Relaxed structures from a DFT study of a vacancy of Si in HfSiO4 (I41/amd)

They can include metastable forms, forms that only their symmetry keeps from distorting, and reference structures, such as a clean host or a free molecule. Many lattices were held, and may come from another functional. Learned potentials proposed many of the starting structures, and made any amorphous part.

A supercell with the defect (30 Hf, 120 O and 29 Si atoms, charge +1, net moment 1 μB), relaxed in HSE06:
179
Lattice="9.8718 3.2906 8.9562 3.2906 -9.8718 -8.9562 -3.2906 9.8718 -8.9562" pbc="T T T"
O -0.051 0.46 -16.806
Si -0.052 1.652 -15.691
O 1.204 -1.622 -15.275
O 1.181 1.651 -14.627
Hf 3.286 1.644 -14.189
O 3.309 -0.433 -13.782
O -0.026 3.719 -13.105
Si 3.289 -1.64 -12.689
Hf 0.009 1.646 -12.69
O 2.057 -4.939 -12.273
O 2.077 1.627 -12.307
O 4.503 1.646 -12.282
O 2.079 -1.627 -11.604
O 4.501 -1.648 -11.607
Si 3.281 -4.935 -11.199
Si 3.281 1.64 -11.211
Hf -0.034 4.939 -11.212
O 0.033 0.439 -10.774
O 6.611 0.441 -10.789
O 0.023 2.871 -10.781
O 6.577 2.87 -10.824
O 3.29 -6.16 -10.125
O 3.269 -3.729 -10.108
O 3.296 0.441 -10.115
O 3.238 2.863 -10.145
Hf 3.294 -1.631 -9.704
Si 0.024 1.657 -9.697
Si 6.594 1.67 -9.722
Hf 3.166 4.931 -9.689
O 1.224 -1.647 -9.284
O 5.362 -1.642 -9.292
O -1.216 4.937 -9.286
O 5.93 4.935 -9.304
O 1.214 4.934 -9.24
O 5.364 -4.949 -8.62
O 5.389 1.621 -8.637
O 1.235 1.687 -8.608
O 7.787 1.738 -8.611
O -1.208 8.238 -8.625
Hf 3.29 -4.923 -8.216
Si 6.572 -1.64 -8.209
Hf 3.328 1.686 -8.223
Si -0.028 4.933 -8.182
O 3.747 3.775 -7.964
O 3.752 6.087 -7.965
O 3.243 -7.027 -7.85
O 3.278 -2.852 -7.799
O 3.297 -0.411 -7.8
Si 4.705 4.93 -7.163
O 6.564 -2.853 -7.125
O 6.577 -0.417 -7.133
O -0.025 3.725 -7.103
O -0.03 6.146 -7.111
O 6.114 3.862 -6.964
O 6.116 6.005 -6.963
Hf 6.577 -4.932 -6.719
Si 3.283 -1.629 -6.725
Hf 0.016 1.649 -6.712
Hf 6.578 1.639 -6.723
Hf 0.007 8.219 -6.715
O 2.066 -4.959 -6.322
O 4.493 -4.948 -6.31
O 4.524 1.637 -6.308
O 2.102 1.728 -6.318
O 8.654 1.677 -6.316
O 2.099 8.135 -6.328
O 4.517 8.224 -6.3
O 8.605 4.939 -5.664
O 2.072 -1.634 -5.639
O 4.495 -1.647 -5.642
O 8.619 -1.639 -5.636
O 4.457 4.937 -5.529
O 1.951 4.923 -5.371
Si 3.275 -4.941 -5.232
Hf 6.559 -1.651 -5.222
Si 3.308 1.666 -5.229
Si 9.868 1.661 -5.228
Hf -0.101 4.938 -5.213
Si 3.295 8.195 -5.225
Hf 6.571 4.934 -5.104
O 6.592 -6.151 -4.799
O 6.591 -3.729 -4.796
O 0.007 0.438 -4.794
O 6.598 0.423 -4.824
O 6.639 2.838 -4.8
O -0.055 2.854 -4.785
O -0.044 7.019 -4.81
O 6.621 7.034 -4.8
O 3.265 -3.724 -4.156
O 9.868 -3.725 -4.187
O 3.289 0.432 -4.163
O 3.271 9.431 -4.162
O 9.867 0.443 -4.15
O 3.345 2.841 -4.112
O 9.868 2.87 -4.144
O 3.318 7.023 -4.109
Hf 3.317 4.936 -3.75
Si 6.572 -4.941 -3.711
Hf 3.283 -1.641 -3.742
Hf 9.841 -1.623 -3.736
Si 0.004 1.647 -3.706
Si 6.62 1.622 -3.728
Si 6.579 8.248 -3.727
O 1.213 -1.646 -3.316
O 5.355 -1.631 -3.334
O 7.781 -1.648 -3.313
O 1.216 4.941 -3.311
O 5.398 4.931 -3.266
O 7.827 4.934 -3.271
O 5.326 -4.938 -2.665
O 7.762 -4.94 -2.578
O 5.405 1.624 -2.649
O 7.822 1.619 -2.636
O 1.246 1.653 -2.648
O 5.37 8.238 -2.642
O 7.785 8.252 -2.637
Hf 9.88 -4.939 -2.39
Hf 3.351 1.648 -2.264
Si 6.558 -1.646 -2.243
Hf 9.887 1.651 -2.227
Si 6.613 4.931 -2.194
Hf 3.288 8.218 -2.239
O 9.858 -2.869 -1.867
O 3.293 -2.866 -1.829
O 3.305 -0.432 -1.828
O 9.897 -0.441 -1.826
O 3.299 3.708 -1.815
O 3.292 6.152 -1.814
O 6.522 -2.872 -1.181
O 6.586 -0.45 -1.146
O 6.608 3.711 -1.13
O 6.602 6.153 -1.131
O 6.566 10.324 -1.145
Si 9.879 -1.672 -0.76
Si 3.302 -1.65 -0.748
Hf 6.611 1.623 -0.732
Hf 0.162 1.651 -0.748
Si 3.293 4.931 -0.747
Hf 6.567 8.233 -0.739
O 10.527 -4.932 -0.278
O 2.124 1.643 -0.336
O 4.536 1.641 -0.335
O 8.676 1.642 -0.326
O 4.499 8.231 -0.329
O 4.514 -1.685 0.339
O 11.074 -1.736 0.345
O 8.676 -1.623 0.328
O 4.503 4.933 0.339
O 8.68 4.937 0.337
Hf 6.612 -1.696 0.739
Hf 6.589 4.926 0.743
Hf 6.586 11.522 0.743
Si 3.341 1.644 0.755
Si 9.887 1.643 0.756
O 6.599 0.402 1.162
O 6.591 2.84 1.164
O 6.561 7.016 1.16
O 6.551 9.45 1.157
O 3.309 0.426 1.822
O 9.885 0.42 1.83
O 3.298 2.857 1.83
O 9.887 2.857 1.838
Hf 9.862 -1.637 2.236
Si 6.588 1.621 2.238
Si 6.53 8.231 2.232
O 5.363 4.932 2.627
O 7.802 4.932 2.623
O 5.367 1.631 3.314
O 7.799 1.633 3.323
O 7.733 8.238 3.322
Hf 9.873 1.652 3.739
Si 6.583 4.934 3.683
O 9.868 -0.421 4.138
O 6.587 3.723 4.769
Hf 6.579 1.618 5.211
O 8.658 1.658 5.635
O 8.693 4.928 6.39
Si 9.87 1.655 6.717
O 9.883 2.88 7.792
